Relaxed structures from a DFT study of C substituting for Si at the coincidence interface of tetragonal WSi2(110) with Ti-terminated TiN(111)

They can include metastable forms and reference structures, such as a clean host or a free molecule. Learned potentials proposed many of the starting structures, and made any amorphous part.

A periodic cell (CN27Si47Ti36W24), relaxed in r2SCAN with the first 30 atoms held:
135
Lattice="9.0291 0 0 4.4596 7.8509 0 1.1133 0.648 23.2139" pbc="T T T"
N 1.393 0.815 18.825
N 4.409 0.815 18.827
N 7.416 0.819 18.832
N 2.883 3.438 18.827
N 5.902 3.44 18.822
N 8.902 3.415 18.766
N 4.371 6.05 18.832
N 7.362 6.061 18.766
N 10.405 6.061 18.758
Ti 8.887 5.177 19.726
Ti 10.403 2.574 19.937
Ti 7.372 7.781 19.937
Ti 4.415 2.574 20.029
Ti 7.415 2.587 19.98
Ti 5.908 5.177 19.98
Ti 11.872 5.18 19.973
Ti 10.364 7.771 19.973
Ti 13.375 7.789 20.056
Si 8.938 2.495 22.19
Si 11.162 3.832 22.215
Si 6.611 3.853 22.22
Si 6.58 6.546 22.19
Si 11.195 6.52 22.194
Si 8.841 7.819 22.215
W 6.651 1.257 22.339
W 4.374 5.169 22.339
W 8.888 5.178 22.281
W 2.152 1.257 22.361
Si 4.374 2.55 22.499
Si 13.404 7.806 22.52
Si 6.645 1.276 1.341
W 8.892 2.583 1.343
Si 6.636 3.894 1.298
Si 11.141 3.89 1.339
Si 4.364 5.193 1.342
Si 8.869 5.193 1.296
W 6.611 6.501 1.343
Si 8.858 7.812 1.339
Si 2.118 1.264 1.397
W 4.395 2.589 1.374
W 11.11 6.497 1.373
Si 13.391 7.826 1.404
W 0.989 0.633 3.635
W 5.501 0.63 3.622
Si 3.25 1.948 3.643
Si 7.756 1.951 3.622
Si 5.479 3.246 3.639
Si 9.984 3.246 3.62
W 3.215 4.557 3.624
W 7.73 4.555 3.618
Si 5.477 5.864 3.623
Si 9.977 5.864 3.63
Si 7.706 7.162 3.62
Si 12.216 7.167 3.633
Si 2.09 1.298 5.9
Si 6.593 1.301 5.9
W 4.335 2.614 5.897
W 8.848 2.603 5.9
Si 6.586 3.914 5.9
Si 11.111 3.916 5.912
Si 4.31 5.211 5.909
Si 8.817 5.213 5.889
W 6.564 6.53 5.891
W 11.085 6.528 5.88
Si 13.34 7.846 5.898
Si 8.822 7.85 5.916
W 5.431 0.648 8.111
W 0.963 0.66 8.149
Si 9.95 5.899 8.132
Si 12.147 7.212 8.129
Si 3.197 1.973 8.216
Si 7.678 1.961 8.206
Si 9.948 3.264 8.198
W 3.166 4.591 8.175
W 7.677 4.575 8.156
Si 5.431 5.88 8.181
Si 7.681 7.206 8.186
Si 5.442 3.238 8.271
Si 8.822 5.269 10.237
Si 13.31 7.795 10.184
W 8.81 2.589 10.42
W 6.578 6.534 10.4
W 11.089 6.598 10.385
Si 2.039 1.258 10.522
W 4.2 2.708 10.459
Si 6.571 3.86 10.502
Si 11.037 3.99 10.499
Si 4.298 5.303 10.531
Si 8.93 7.966 10.496
C 7.562 0.75 11.299
Ti 7.425 2.487 12.697
Ti 10.495 2.576 12.749
Ti 8.928 5.15 12.696
Ti 10.489 7.82 12.74
Ti 13.45 7.797 12.73
Ti 11.944 5.128 12.787
Ti 5.895 5.167 12.763
Ti 7.409 7.82 12.757
Ti 4.442 2.54 12.997
N 5.973 1.663 13.944
N 8.959 1.677 13.912
N 7.419 4.293 13.876
N 10.432 4.298 13.911
N 5.927 6.903 13.914
N 8.917 6.919 13.874
N 11.942 6.914 13.916
N 2.916 1.671 13.97
N 4.423 4.309 13.964
Ti 1.447 0.807 15.127
Ti 4.437 0.782 15.147
Ti 7.441 0.811 15.147
Ti 5.948 3.436 15.149
Ti 8.929 3.437 15.057
Ti 4.407 6.031 15.135
Ti 7.417 6.04 15.073
Ti 10.409 6.04 15.067
Ti 2.891 3.432 15.152
N 8.913 5.17 16.321
N 7.434 2.545 16.363
N 10.425 2.544 16.363
N 4.419 2.558 16.399
N 5.895 5.184 16.366
N 11.928 5.186 16.364
N 7.375 7.791 16.366
N 10.416 7.789 16.363
N 13.409 7.789 16.37
Ti 2.916 1.691 17.645
Ti 8.931 1.693 17.607
Ti 7.381 4.289 17.564
Ti 10.431 4.298 17.568
Ti 5.881 6.923 17.608
Ti 8.896 6.944 17.56
Ti 11.892 6.915 17.617
Ti 5.909 1.688 17.657
Ti 4.393 4.299 17.658

A periodic cell (CN27Si47Ti36W24), relaxed in r2SCAN with the first 30 atoms held:
135
Lattice="9.0291 0 0 4.4596 7.8509 0 1.1133 0.648 23.2139" pbc="T T T"
N 1.393 0.815 18.825
N 4.409 0.815 18.827
N 7.416 0.819 18.832
N 2.883 3.438 18.827
N 5.902 3.44 18.822
N 8.902 3.415 18.766
N 4.371 6.05 18.832
N 7.362 6.061 18.766
N 10.405 6.061 18.758
Ti 8.887 5.177 19.726
Ti 10.403 2.574 19.937
Ti 7.372 7.781 19.937
Ti 4.415 2.574 20.029
Ti 7.415 2.587 19.98
Ti 5.908 5.177 19.98
Ti 11.872 5.18 19.973
Ti 10.364 7.771 19.973
Ti 13.375 7.789 20.056
Si 8.938 2.495 22.19
Si 11.162 3.832 22.215
Si 6.611 3.853 22.22
Si 6.58 6.546 22.19
Si 11.195 6.52 22.194
Si 8.841 7.819 22.215
W 6.651 1.257 22.339
W 4.374 5.169 22.339
W 8.888 5.178 22.281
W 2.152 1.257 22.361
Si 4.374 2.55 22.499
Si 13.404 7.806 22.52
Si 6.682 1.249 1.342
W 8.93 2.557 1.343
Si 6.675 3.868 1.3
Si 11.179 3.865 1.34
Si 4.402 5.169 1.34
Si 8.907 5.167 1.298
W 6.649 6.478 1.343
Si 8.896 7.786 1.341
Si 2.156 1.237 1.398
W 4.432 2.564 1.372
W 11.147 6.472 1.376
Si 13.428 7.799 1.405
W 1.061 0.58 3.634
W 5.576 0.579 3.627
Si 3.324 1.896 3.642
Si 7.828 1.901 3.622
Si 5.558 3.196 3.638
Si 10.057 3.196 3.62
W 3.29 4.507 3.622
W 7.805 4.504 3.617
Si 5.555 5.814 3.621
Si 10.05 5.813 3.635
Si 7.781 7.111 3.623
Si 12.287 7.114 3.64
Si 2.199 1.22 5.894
Si 6.698 1.222 5.908
W 4.448 2.53 5.893
W 8.965 2.525 5.888
Si 6.708 3.846 5.925
Si 11.218 3.843 5.908
Si 4.428 5.14 5.883
Si 8.932 5.144 5.897
W 11.181 6.449 5.899
W 6.675 6.463 5.888
Si 8.931 7.767 5.927
Si 13.446 7.77 5.899
W 1.099 0.568 8.133
W 3.34 4.474 8.148
W 7.803 4.47 8.12
Si 12.294 7.083 8.129
W 5.603 0.56 8.191
Si 3.359 1.843 8.193
Si 7.854 1.871 8.199
Si 5.604 3.174 8.218
Si 10.071 3.201 8.164
Si 5.57 5.79 8.174
Si 10.042 5.785 8.235
Si 7.817 7.059 8.232
Si 13.435 7.725 10.205
Si 11.401 3.636 10.262
W 4.549 2.473 10.437
W 9.034 2.546 10.393
W 11.216 6.394 10.386
W 6.607 6.493 10.414
Si 6.816 1.13 10.54
Si 2.168 1.184 10.53
Si 6.866 3.948 10.484
Si 4.419 5.175 10.524
Si 8.952 7.626 10.477
C 10.201 4.458 11.305
Ti 8.884 5.196 12.577
Ti 7.353 2.574 12.743
Ti 5.87 5.164 12.747
Ti 13.367 7.831 12.676
Ti 10.403 2.636 12.767
Ti 11.836 5.156 12.775
Ti 7.36 7.818 12.756
Ti 10.366 7.832 12.784
Ti 4.362 2.589 12.988
N 8.9 1.715 13.892
N 7.374 4.32 13.882
N 5.849 6.937 13.895
N 8.862 6.94 13.88
N 11.874 6.931 13.895
N 2.857 1.695 13.96
N 5.891 1.702 13.953
N 4.363 4.344 13.959
N 10.362 4.334 13.999
Ti 1.389 0.833 15.109
Ti 7.396 0.834 15.121
Ti 8.867 3.457 15.08
Ti 4.352 6.059 15.109
Ti 7.371 6.062 15.066
Ti 10.353 6.076 15.089
Ti 4.385 0.823 15.151
Ti 2.854 3.452 15.155
Ti 5.883 3.45 15.156
N 8.872 5.189 16.33
N 4.384 2.575 16.404
N 7.399 2.557 16.363
N 10.393 2.554 16.365
N 5.864 5.203 16.357
N 11.901 5.206 16.364
N 7.341 7.802 16.358
N 10.383 7.808 16.363
N 13.375 7.804 16.363
Ti 2.9 1.696 17.647
Ti 8.914 1.696 17.607
Ti 7.366 4.302 17.569
Ti 10.415 4.307 17.57
Ti 5.869 6.929 17.601
Ti 8.876 6.948 17.571
Ti 11.879 6.925 17.615
Ti 5.899 1.693 17.653
Ti 4.379 4.309 17.659

A periodic cell (CN27Si47Ti36W24), relaxed in r2SCAN with the first 30 atoms held:
135
Lattice="9.0291 0 0 4.4596 7.8509 0 1.1133 0.648 23.2139" pbc="T T T"
N 1.393 0.815 18.825
N 4.409 0.815 18.827
N 7.416 0.819 18.832
N 2.883 3.438 18.827
N 5.902 3.44 18.822
N 8.902 3.415 18.766
N 4.371 6.05 18.832
N 7.362 6.061 18.766
N 10.405 6.061 18.758
Ti 8.887 5.177 19.726
Ti 10.403 2.574 19.937
Ti 7.372 7.781 19.937
Ti 4.415 2.574 20.029
Ti 7.415 2.587 19.98
Ti 5.908 5.177 19.98
Ti 11.872 5.18 19.973
Ti 10.364 7.771 19.973
Ti 13.375 7.789 20.056
Si 8.938 2.495 22.19
Si 11.162 3.832 22.215
Si 6.611 3.853 22.22
Si 6.58 6.546 22.19
Si 11.195 6.52 22.194
Si 8.841 7.819 22.215
W 6.651 1.257 22.339
W 4.374 5.169 22.339
W 8.888 5.178 22.281
W 2.152 1.257 22.361
Si 4.374 2.55 22.499
Si 13.404 7.806 22.52
Si 6.668 1.277 1.337
W 8.915 2.584 1.343
Si 6.658 3.895 1.299
Si 11.163 3.891 1.34
Si 4.386 5.195 1.339
Si 8.891 5.194 1.293
W 6.633 6.503 1.342
Si 8.88 7.813 1.342
Si 2.139 1.265 1.397
W 4.416 2.59 1.371
W 11.132 6.498 1.375
Si 13.413 7.827 1.404
W 1.031 0.632 3.635
W 5.544 0.632 3.621
Si 3.292 1.95 3.641
Si 7.798 1.952 3.62
Si 5.521 3.246 3.637
Si 10.028 3.248 3.619
W 3.259 4.559 3.623
W 7.771 4.557 3.615
Si 5.52 5.867 3.621
Si 10.019 5.866 3.629
Si 7.747 7.163 3.619
Si 12.258 7.169 3.632
Si 2.157 1.303 5.907
Si 6.654 1.3 5.915
W 4.397 2.617 5.896
W 8.92 2.609 5.887
Si 6.652 3.919 5.886
Si 11.179 3.92 5.909
Si 4.376 5.215 5.91
Si 8.883 5.217 5.885
W 6.634 6.538 5.898
W 11.145 6.526 5.879
Si 8.882 7.855 5.898
Si 13.405 7.85 5.896
W 5.566 0.679 8.106
W 7.758 4.57 8.138
Si 10.023 5.932 8.125
Si 12.251 7.192 8.127
W 1.039 0.667 8.154
Si 7.779 1.964 8.182
Si 5.514 3.274 8.21
Si 10.045 3.264 8.175
W 3.255 4.596 8.18
Si 5.518 5.894 8.202
Si 7.771 7.223 8.195
Si 3.305 1.942 8.28
Si 8.95 5.179 10.177
Si 13.359 7.855 10.222
W 8.905 2.607 10.394
W 6.684 6.544 10.42
W 11.056 6.539 10.386
Si 6.561 1.241 10.501
Si 2.163 1.263 10.526
W 4.388 2.73 10.459
Si 6.678 3.926 10.495
Si 11.134 3.952 10.508
Si 4.348 5.305 10.527
C 8.878 6.719 11.233
Ti 5.851 5.149 12.742
Ti 8.869 5.174 12.741
Ti 10.301 7.75 12.731
Ti 7.455 7.766 12.689
Ti 13.398 7.781 12.674
Ti 7.361 2.556 12.754
Ti 10.442 2.551 12.776
Ti 11.927 5.151 12.79
Ti 4.4 2.526 13.004
N 8.912 1.669 13.893
N 7.37 4.281 13.909
N 10.407 4.286 13.906
N 5.879 6.915 13.891
N 11.877 6.917 13.896
N 2.877 1.656 13.961
N 5.924 1.651 13.957
N 4.385 4.301 13.962
N 8.877 6.898 13.991
Ti 1.404 0.802 15.103
Ti 4.402 0.775 15.143
Ti 7.41 0.799 15.107
Ti 8.905 3.41 15.08
Ti 4.365 6.027 15.118
Ti 7.359 6.021 15.079
Ti 10.401 6.013 15.095
Ti 2.868 3.434 15.165
Ti 5.902 3.436 15.164
N 8.886 5.163 16.331
N 4.398 2.548 16.407
N 7.411 2.536 16.359
N 10.403 2.534 16.361
N 5.868 5.184 16.37
N 11.913 5.186 16.372
N 7.347 7.787 16.363
N 10.396 7.788 16.364
N 13.386 7.787 16.36
Ti 2.902 1.692 17.648
Ti 8.919 1.688 17.604
Ti 7.374 4.288 17.572
Ti 10.421 4.293 17.573
Ti 5.871 6.92 17.605
Ti 8.883 6.938 17.57
Ti 11.883 6.915 17.612
Ti 5.902 1.686 17.662
Ti 4.381 4.301 17.655

A periodic cell (CN27Si47Ti36W24), relaxed in r2SCAN with the first 30 atoms held:
135
Lattice="9.0291 0 0 4.4596 7.8509 0 1.1133 0.648 23.2139" pbc="T T T"
N 1.393 0.815 18.825
N 4.409 0.815 18.827
N 7.416 0.819 18.832
N 2.883 3.438 18.827
N 5.902 3.44 18.822
N 8.902 3.415 18.766
N 4.371 6.05 18.832
N 7.362 6.061 18.766
N 10.405 6.061 18.758
Ti 8.887 5.177 19.726
Ti 10.403 2.574 19.937
Ti 7.372 7.781 19.937
Ti 4.415 2.574 20.029
Ti 7.415 2.587 19.98
Ti 5.908 5.177 19.98
Ti 11.872 5.18 19.973
Ti 10.364 7.771 19.973
Ti 13.375 7.789 20.056
Si 8.938 2.495 22.19
Si 11.162 3.832 22.215
Si 6.611 3.853 22.22
Si 6.58 6.546 22.19
Si 11.195 6.52 22.194
Si 8.841 7.819 22.215
W 6.651 1.257 22.339
W 4.374 5.169 22.339
W 8.888 5.178 22.281
W 2.152 1.257 22.361
Si 4.374 2.55 22.499
Si 13.404 7.806 22.52
Si 6.681 1.27 1.338
W 8.929 2.578 1.342
Si 6.672 3.888 1.3
Si 11.177 3.885 1.34
Si 4.4 5.189 1.337
Si 8.904 5.187 1.292
W 6.647 6.498 1.342
Si 8.895 7.807 1.34
Si 2.154 1.259 1.397
W 4.431 2.584 1.37
W 11.145 6.492 1.375
Si 13.428 7.82 1.401
W 1.06 0.622 3.633
W 5.571 0.62 3.623
Si 3.322 1.939 3.638
Si 7.827 1.942 3.621
Si 5.548 3.234 3.639
Si 10.055 3.236 3.618
W 3.287 4.546 3.623
W 7.8 4.545 3.61
Si 5.55 5.854 3.621
Si 10.045 5.852 3.627
Si 7.776 7.152 3.618
Si 12.286 7.156 3.627
Si 2.203 1.287 5.891
Si 6.693 1.282 5.9
W 4.442 2.591 5.908
W 8.95 2.605 5.888
Si 6.694 3.901 5.889
Si 11.216 3.898 5.917
Si 4.417 5.194 5.9
Si 8.924 5.199 5.882
W 6.681 6.503 5.888
W 11.179 6.512 5.871
Si 8.925 7.835 5.917
Si 13.447 7.832 5.89
W 1.063 0.624 8.057
Si 10.072 5.867 8.127
Si 12.289 7.157 8.078
W 5.609 0.625 8.178
Si 7.85 1.946 8.18
Si 5.573 3.248 8.209
Si 10.119 3.212 8.209
W 3.309 4.576 8.178
W 7.817 4.554 8.165
Si 5.565 5.872 8.18
Si 7.786 7.22 8.209
Si 3.317 1.936 8.339
Si 13.432 7.823 10.139
Si 8.973 5.227 10.25
W 9.027 2.519 10.43
W 4.585 2.673 10.44
W 11.173 6.507 10.377
W 6.644 6.612 10.429
Si 6.766 1.206 10.539
Si 6.768 3.944 10.501
Si 11.268 3.852 10.501
Si 4.387 5.294 10.539
Si 8.911 7.903 10.501
C 1.288 0.755 11.327
Ti 10.403 2.471 12.724
Ti 7.34 2.569 12.741
Ti 5.855 5.122 12.742
Ti 8.842 5.153 12.703
Ti 7.283 7.834 12.723
Ti 13.353 7.778 12.72
Ti 11.896 5.171 12.802
Ti 10.366 7.798 12.802
Ti 4.367 2.548 12.998
N 8.882 1.669 13.915
N 7.37 4.295 13.911
N 10.383 4.288 13.88
N 5.833 6.907 13.915
N 8.852 6.918 13.88
N 11.858 6.907 13.925
N 2.848 1.663 13.953
N 5.897 1.672 13.965
N 4.362 4.31 13.965
Ti 1.383 0.81 15.137
Ti 7.381 0.803 15.137
Ti 5.896 3.438 15.149
Ti 8.888 3.435 15.064
Ti 4.338 6.028 15.138
Ti 7.373 6.04 15.064
Ti 10.362 6.036 15.088
Ti 4.376 0.786 15.152
Ti 2.841 3.425 15.153
N 8.868 5.167 16.323
N 7.4 2.544 16.364
N 10.391 2.541 16.364
N 4.384 2.557 16.402
N 5.862 5.185 16.364
N 11.896 5.184 16.368
N 7.338 7.788 16.365
N 10.379 7.79 16.368
N 13.371 7.787 16.373
Ti 2.898 1.691 17.647
Ti 8.912 1.692 17.608
Ti 7.367 4.292 17.569
Ti 10.416 4.296 17.561
Ti 5.868 6.92 17.608
Ti 8.876 6.943 17.562
Ti 11.879 6.918 17.621
Ti 5.894 1.687 17.657
Ti 4.374 4.298 17.657

A periodic cell (CN27Si47Ti36W24), relaxed in r2SCAN with the first 30 atoms held:
135
Lattice="9.0291 0 0 4.4596 7.8509 0 1.1133 0.648 23.2139" pbc="T T T"
N 1.393 0.815 18.825
N 4.409 0.815 18.827
N 7.416 0.819 18.832
N 2.883 3.438 18.827
N 5.902 3.44 18.822
N 8.902 3.415 18.766
N 4.371 6.05 18.832
N 7.362 6.061 18.766
N 10.405 6.061 18.758
Ti 8.887 5.177 19.726
Ti 10.403 2.574 19.937
Ti 7.372 7.781 19.937
Ti 4.415 2.574 20.029
Ti 7.415 2.587 19.98
Ti 5.908 5.177 19.98
Ti 11.872 5.18 19.973
Ti 10.364 7.771 19.973
Ti 13.375 7.789 20.056
Si 8.938 2.495 22.19
Si 11.162 3.832 22.215
Si 6.611 3.853 22.22
Si 6.58 6.546 22.19
Si 11.195 6.52 22.194
Si 8.841 7.819 22.215
W 6.651 1.257 22.339
W 4.374 5.169 22.339
W 8.888 5.178 22.281
W 2.152 1.257 22.361
Si 4.374 2.55 22.499
Si 13.404 7.806 22.52
Si 6.666 1.262 1.345
Si 6.66 3.881 1.304
Si 11.165 3.878 1.346
Si 4.385 5.181 1.345
Si 8.891 5.179 1.299
Si 8.882 7.799 1.346
Si 2.138 1.249 1.404
W 4.415 2.575 1.381
W 8.914 2.571 1.355
W 6.634 6.488 1.355
W 11.134 6.485 1.384
Si 13.414 7.812 1.41
W 5.545 0.604 3.642
Si 7.8 1.923 3.634
Si 5.521 3.219 3.645
Si 10.026 3.22 3.629
W 3.259 4.531 3.642
W 7.773 4.529 3.639
Si 5.52 5.84 3.634
Si 10.025 5.84 3.646
Si 7.747 7.136 3.629
Si 12.259 7.14 3.65
W 1.03 0.605 3.653
Si 3.293 1.922 3.651
Si 2.154 1.259 5.907
Si 6.656 1.254 5.928
W 4.399 2.566 5.924
W 8.924 2.558 5.92
Si 6.651 3.876 5.902
Si 11.177 3.88 5.923
Si 4.373 5.176 5.928
Si 8.884 5.176 5.902
W 6.627 6.504 5.92
W 11.15 6.495 5.919
Si 8.889 7.81 5.923
Si 13.405 7.807 5.94
Si 10.034 5.846 8.145
W 5.536 0.61 8.198
Si 7.78 1.914 8.203
Si 5.521 3.219 8.241
Si 10.039 3.217 8.2
W 3.26 4.52 8.198
W 7.756 4.519 8.159
Si 5.502 5.828 8.203
Si 7.751 7.148 8.2
Si 12.264 7.143 8.238
W 1.005 0.59 8.275
Si 3.284 1.917 8.25
Si 8.917 5.194 10.243
C 13.817 8.047 10.268
W 8.938 2.528 10.396
W 11.062 6.443 10.391
W 6.608 6.53 10.396
Si 6.765 1.143 10.54
W 4.436 2.587 10.463
Si 6.699 3.904 10.514
Si 11.158 3.907 10.528
Si 4.332 5.325 10.54
Si 8.903 7.78 10.528
Si 2.151 1.257 10.589
Ti 13.425 7.819 12.365
Ti 7.38 2.559 12.736
Ti 5.865 5.161 12.735
Ti 8.872 5.17 12.701
Ti 10.444 2.563 12.777
Ti 11.916 5.185 12.783
Ti 7.383 7.823 12.777
Ti 10.389 7.809 12.784
Ti 4.398 2.567 13.006
N 8.916 1.683 13.865
N 7.387 4.304 13.901
N 10.405 4.311 13.904
N 5.862 6.93 13.865
N 8.883 6.926 13.904
N 11.907 6.936 13.869
N 2.881 1.682 13.975
N 5.929 1.682 13.957
N 4.387 4.334 13.957
Ti 1.387 0.813 15.088
Ti 7.432 0.81 15.096
Ti 8.902 3.451 15.066
Ti 7.393 6.044 15.065
Ti 10.373 6.043 15.077
Ti 4.37 6.069 15.096
Ti 4.404 0.801 15.161
Ti 2.867 3.441 15.162
Ti 5.92 3.451 15.154
N 8.887 5.178 16.323
N 7.415 2.546 16.354
N 10.405 2.546 16.356
N 4.4 2.566 16.404
N 5.872 5.197 16.355
N 11.914 5.2 16.355
N 7.348 7.797 16.356
N 10.401 7.798 16.355
N 13.388 7.797 16.355
Ti 2.903 1.694 17.646
Ti 8.919 1.695 17.593
Ti 7.375 4.297 17.567
Ti 10.422 4.304 17.568
Ti 5.874 6.925 17.593
Ti 8.885 6.944 17.568
Ti 11.884 6.921 17.602
Ti 5.904 1.69 17.655
Ti 4.382 4.306 17.655

A periodic cell (CN27Si47Ti36W24), relaxed in r2SCAN with the first 30 atoms held:
135
Lattice="9.0291 0 0 4.4596 7.8509 0 1.1133 0.648 23.2139" pbc="T T T"
N 1.393 0.815 18.825
N 4.409 0.815 18.827
N 7.416 0.819 18.832
N 2.883 3.438 18.827
N 5.902 3.44 18.822
N 8.902 3.415 18.766
N 4.371 6.05 18.832
N 7.362 6.061 18.766
N 10.405 6.061 18.758
Ti 8.887 5.177 19.726
Ti 10.403 2.574 19.937
Ti 7.372 7.781 19.937
Ti 4.415 2.574 20.029
Ti 7.415 2.587 19.98
Ti 5.908 5.177 19.98
Ti 11.872 5.18 19.973
Ti 10.364 7.771 19.973
Ti 13.375 7.789 20.056
Si 8.938 2.495 22.19
Si 11.162 3.832 22.215
Si 6.611 3.853 22.22
Si 6.58 6.546 22.19
Si 11.195 6.52 22.194
Si 8.841 7.819 22.215
W 6.651 1.257 22.339
W 4.374 5.169 22.339
W 8.888 5.178 22.281
W 2.152 1.257 22.361
Si 4.374 2.55 22.499
Si 13.404 7.806 22.52
Si 6.66 1.258 1.338
W 8.907 2.567 1.341
Si 6.652 3.876 1.297
Si 11.157 3.873 1.338
Si 4.38 5.177 1.338
Si 8.885 5.176 1.291
W 6.627 6.484 1.341
Si 8.874 7.795 1.339
Si 2.133 1.246 1.396
W 4.41 2.571 1.372
W 11.126 6.481 1.372
Si 13.408 7.809 1.402
W 1.019 0.598 3.628
W 5.531 0.597 3.622
Si 3.281 1.915 3.644
Si 7.786 1.917 3.62
Si 5.508 3.211 3.633
Si 10.014 3.211 3.617
W 3.246 4.522 3.622
W 7.758 4.52 3.613
Si 5.508 5.831 3.62
Si 10.008 5.83 3.621
Si 7.734 7.128 3.617
Si 12.249 7.134 3.625
Si 2.135 1.247 5.897
Si 6.637 1.25 5.913
W 8.905 2.54 5.886
W 4.386 2.558 5.908
Si 6.628 3.863 5.882
Si 11.16 3.865 5.9
Si 4.36 5.16 5.912
Si 8.861 5.162 5.878
W 6.603 6.495 5.887
W 11.132 6.484 5.866
Si 8.868 7.802 5.9
Si 13.386 7.796 5.89
W 7.768 4.525 8.055
Si 10.03 5.842 8.066
Si 12.243 7.129 8.121
W 1.015 0.594 8.165
W 5.521 0.574 8.175
Si 3.259 1.901 8.216
Si 7.739 1.936 8.206
Si 10.009 3.204 8.179
W 3.222 4.523 8.175
Si 5.502 5.779 8.206
Si 7.726 7.126 8.179
Si 5.513 3.212 8.326
Si 8.915 5.192 10.133
Si 13.349 7.773 10.231
W 4.277 2.493 10.436
W 8.832 2.643 10.427
W 6.658 6.38 10.427
W 11.13 6.481 10.369
Si 2.063 1.205 10.53
Si 6.636 1.253 10.523
Si 11.121 3.912 10.514
Si 4.364 5.155 10.523
Si 8.89 7.743 10.514
C 7.559 4.403 11.245
Ti 7.388 2.652 12.705
Ti 5.951 5.122 12.705
Ti 8.879 5.173 12.745
Ti 13.411 7.81 12.681
Ti 10.452 2.558 12.754
Ti 11.925 5.172 12.805
Ti 7.383 7.833 12.753
Ti 10.381 7.824 12.804
Ti 4.426 2.582 12.997
N 8.918 1.703 13.896
N 10.423 4.306 13.912
N 5.881 6.921 13.896
N 8.888 6.944 13.912
N 11.907 6.936 13.903
N 2.902 1.694 13.962
N 5.944 1.695 13.956
N 4.405 4.339 13.955
N 7.408 4.317 13.992
Ti 1.418 0.831 15.11
Ti 7.425 0.827 15.113
Ti 8.936 3.434 15.085
Ti 4.381 6.055 15.114
Ti 7.396 6.082 15.084
Ti 10.397 6.057 15.088
Ti 4.407 0.806 15.161
Ti 2.873 3.442 15.162
Ti 5.921 3.452 15.152
N 8.898 5.184 16.335
N 10.414 2.548 16.37
N 4.41 2.571 16.407
N 7.419 2.55 16.366
N 5.877 5.199 16.366
N 11.918 5.2 16.363
N 7.355 7.804 16.37
N 10.404 7.802 16.363
N 13.393 7.801 16.362
Ti 2.905 1.696 17.64
Ti 8.923 1.696 17.603
Ti 7.377 4.298 17.571
Ti 10.427 4.305 17.573
Ti 5.877 6.928 17.603
Ti 8.89 6.948 17.574
Ti 11.888 6.923 17.617
Ti 5.906 1.691 17.663
Ti 4.384 4.307 17.663

A slab (CN27Si47Ti36W24, net moment 2.8 μB), relaxed in r2SCAN with the first 30 atoms held:
135
Lattice="9.0291 0 0 4.4596 7.8509 0 0 0 33.88" pbc="T T F"
N 1.391 0.818 12.52
N 4.408 0.818 12.522
N 7.414 0.821 12.527
N 2.881 3.44 12.522
N 5.901 3.442 12.517
N 8.901 3.417 12.461
N 4.369 6.053 12.527
N 7.361 6.063 12.461
N 10.404 6.063 12.454
Ti 8.886 5.18 13.422
Ti 10.402 2.576 13.632
Ti 7.371 7.783 13.632
Ti 4.413 2.576 13.725
Ti 7.414 2.59 13.675
Ti 5.907 5.179 13.675
Ti 11.871 5.183 13.668
Ti 10.363 7.774 13.668
Ti 13.374 7.792 13.751
Si 8.937 2.497 15.885
Si 11.16 3.834 15.91
Si 6.61 3.855 15.916
Si 6.579 6.549 15.885
Si 11.193 6.523 15.89
Si 8.839 7.822 15.91
W 6.65 1.259 16.034
W 4.373 5.172 16.034
W 8.887 5.18 15.976
W 2.151 1.26 16.056
Si 4.372 2.553 16.194
Si 13.402 7.808 16.215
C 7.422 0.826 5.315
Ti 8.849 0.002 6.414
Ti 7.407 2.47 6.413
Ti 10.462 7.85 6.416
Ti 4.383 2.577 6.513
Ti 10.436 2.574 6.514
Ti 5.873 5.175 6.513
Ti 8.904 5.178 6.514
Ti 11.907 5.163 6.514
Ti 7.37 7.817 6.514
N 2.9 1.696 7.619
N 5.91 1.693 7.616
N 8.916 1.693 7.619
N 4.385 4.311 7.62
N 7.393 4.325 7.591
N 10.406 4.31 7.613
N 5.882 6.92 7.591
N 8.869 6.922 7.587
N 11.893 6.931 7.615
Ti 1.405 0.806 8.817
Ti 4.405 0.806 8.815
Ti 2.886 3.438 8.836
Ti 5.905 3.448 8.815
Ti 8.894 3.448 8.798
Ti 4.387 6.058 8.822
Ti 7.38 6.057 8.81
Ti 10.378 6.06 8.8
Ti 7.42 0.821 8.855
N 8.892 5.182 10.043
N 4.403 2.565 10.083
N 7.403 2.558 10.064
N 10.412 2.552 10.062
N 5.87 5.185 10.063
N 11.913 5.192 10.063
N 7.361 7.809 10.064
N 10.385 7.806 10.066
N 13.388 7.798 10.072
Ti 2.906 1.698 11.335
Ti 5.897 1.696 11.344
Ti 8.92 1.698 11.307
Ti 4.381 4.304 11.348
Ti 7.373 4.296 11.264
Ti 10.422 4.304 11.274
Ti 5.87 6.93 11.306
Ti 8.885 6.949 11.265
Ti 11.882 6.92 11.312
Si 5.532 0.597 18.246
Si 7.78 1.913 18.247
W 10.027 3.22 18.248
Si 3.244 4.527 18.247
Si 7.77 4.53 18.207
Si 5.499 5.832 18.246
Si 10.005 5.831 18.205
W 7.744 7.139 18.249
Si 1.034 0.61 18.313
Si 3.252 1.901 18.306
W 5.529 3.226 18.279
W 12.244 7.134 18.282
W 2.141 1.256 20.542
W 6.656 1.255 20.526
Si 4.401 2.569 20.547
Si 8.908 2.573 20.527
Si 6.64 3.872 20.541
Si 11.141 3.871 20.526
W 4.37 5.179 20.529
W 8.887 5.179 20.523
Si 6.629 6.486 20.526
Si 11.132 6.488 20.545
Si 8.864 7.788 20.523
Si 13.372 7.792 20.546
Si 1.014 0.599 22.817
Si 5.541 0.605 22.814
Si 3.265 1.909 22.811
Si 7.776 1.907 22.803
W 5.512 3.226 22.791
W 10.023 3.214 22.8
Si 3.249 4.527 22.811
Si 7.764 4.526 22.808
Si 5.489 5.83 22.804
Si 10.005 5.831 22.802
W 7.739 7.141 22.778
W 12.261 7.135 22.791
W 2.146 1.249 25.034
W 6.631 1.24 24.996
W 4.368 5.178 25.046
W 8.883 5.186 25.032
Si 4.4 2.568 25.102
Si 8.889 2.554 25.129
Si 6.653 3.838 25.125
Si 11.136 3.862 25.105
Si 6.613 6.484 25.069
Si 11.141 6.494 25.101
Si 8.873 7.8 25.069
Si 13.359 7.826 25.126
W 5.523 3.233 27.247
W 10.013 3.209 27.237
W 12.276 7.143 27.247
W 7.761 7.153 27.175
Si 3.269 4.538 27.345
Si 1.085 0.585 27.385
Si 5.583 0.63 27.352
Si 3.25 1.866 27.353
Si 7.782 4.593 27.385
Si 5.513 5.845 27.35
Si 9.965 5.842 27.353
